Relaxed surfaces of La3Ga4 (Immm)

Miller indices refer to the conventional cell with roughly a = 4.3 Å, b = 4.5 Å, c = 19.2 Å. A slab's termination, or an adsorbate's site, needn't be the most stable one. Unless it was free, the lattice is the bulk crystal's, which may come from another functional.

A (112) slab with O added as an adsorbate (12 Ga, 9 La and 1 O atoms), relaxed in r2SCAN with the first 11 atoms held:
22
Lattice="6.2185 0 0 -0.1955 10.044 0 0 0 22.8555" pbc="T T F"
La 4.834 2.808 6.839
Ga 1.793 2.12 6.86
Ga 0.173 7.876 6.966
La 3.113 9.141 7.331
La 1.696 5.281 7.535
Ga 0.248 0.223 7.643
Ga 4.834 6.102 7.85
Ga 4.923 1.097 9.512
Ga 3.272 6.956 9.742
La 1.831 1.902 9.928
La 0.195 8.127 10.178
La 4.981 4.352 10.432
Ga 3.308 9.313 10.558
Ga 1.877 5.142 10.832
O 1.278 1.73 12.293
La 5.291 1.008 12.704
Ga 0.281 5.998 12.695
Ga 1.987 9.905 12.724
La 3.447 7.131 13.055
Ga 0.09 8.354 13.388
Ga 4.874 4.188 13.546
La 1.878 3.455 13.599

A (112) slab with O added as an adsorbate (12 Ga, 9 La and 1 O atoms), relaxed in r2SCAN with the first 11 atoms held:
22
Lattice="6.2185 0 0 -0.1955 10.044 0 0 0 22.8555" pbc="T T F"
La 4.834 2.808 6.839
Ga 1.793 2.12 6.86
Ga 0.173 7.876 6.966
La 3.113 9.141 7.331
La 1.696 5.281 7.535
Ga 0.248 0.223 7.643
Ga 4.834 6.102 7.85
Ga 4.923 1.097 9.512
Ga 3.272 6.956 9.742
La 1.831 1.902 9.928
La 0.195 8.127 10.178
La 4.99 4.289 10.332
Ga 3.291 9.302 10.58
Ga 1.879 5.07 10.812
Ga 1.956 0.087 12.513
Ga 0.291 5.993 12.614
La 5.085 0.906 12.766
La 3.452 6.992 13.174
Ga 0.185 8.369 13.388
Ga 5.075 4.101 13.556
La 2.019 3.505 13.707
O 3.466 5.006 14.323

A (112) slab with O added as an adsorbate (12 Ga, 9 La and 1 O atoms), relaxed in r2SCAN with the first 11 atoms held:
22
Lattice="6.2185 0 0 -0.1955 10.044 0 0 0 22.8555" pbc="T T F"
La 4.834 2.808 6.839
Ga 1.793 2.12 6.86
Ga 0.173 7.876 6.966
La 3.113 9.141 7.331
La 1.696 5.281 7.535
Ga 0.248 0.223 7.643
Ga 4.834 6.102 7.85
Ga 4.923 1.097 9.512
Ga 3.272 6.956 9.742
La 1.831 1.902 9.928
La 0.195 8.127 10.178
La 4.972 4.352 10.434
Ga 3.34 9.258 10.513
Ga 1.831 5.173 10.845
Ga 1.688 9.838 12.346
O 2.495 1.714 12.474
La 4.822 1.055 12.718
Ga 0.31 6.157 12.693
La 3.502 7.139 13.037
Ga 5.05 4.203 13.502
La 1.964 3.558 13.59
Ga 0.025 8.512 13.588

A (112) slab (12 Ga and 9 La atoms), relaxed in r2SCAN with the first 11 atoms held:
21
Lattice="6.2185 0 0 -0.1955 10.044 0 0 0 22.8555" pbc="T T F"
La 4.834 2.808 6.839
Ga 1.793 2.12 6.86
Ga 0.173 7.876 6.966
La 3.113 9.141 7.331
La 1.696 5.281 7.535
Ga 0.248 0.223 7.643
Ga 4.834 6.102 7.85
Ga 4.923 1.097 9.512
Ga 3.272 6.956 9.742
La 1.831 1.902 9.928
La 0.195 8.127 10.178
La 4.977 4.307 10.432
Ga 3.339 9.298 10.611
Ga 1.884 5.111 10.839
Ga 1.978 0.107 12.51
Ga 0.347 5.982 12.716
La 5.115 0.933 12.817
La 3.499 7.113 13.022
Ga 0.226 8.372 13.382
La 1.982 3.398 13.517
Ga 5.027 4.084 13.502
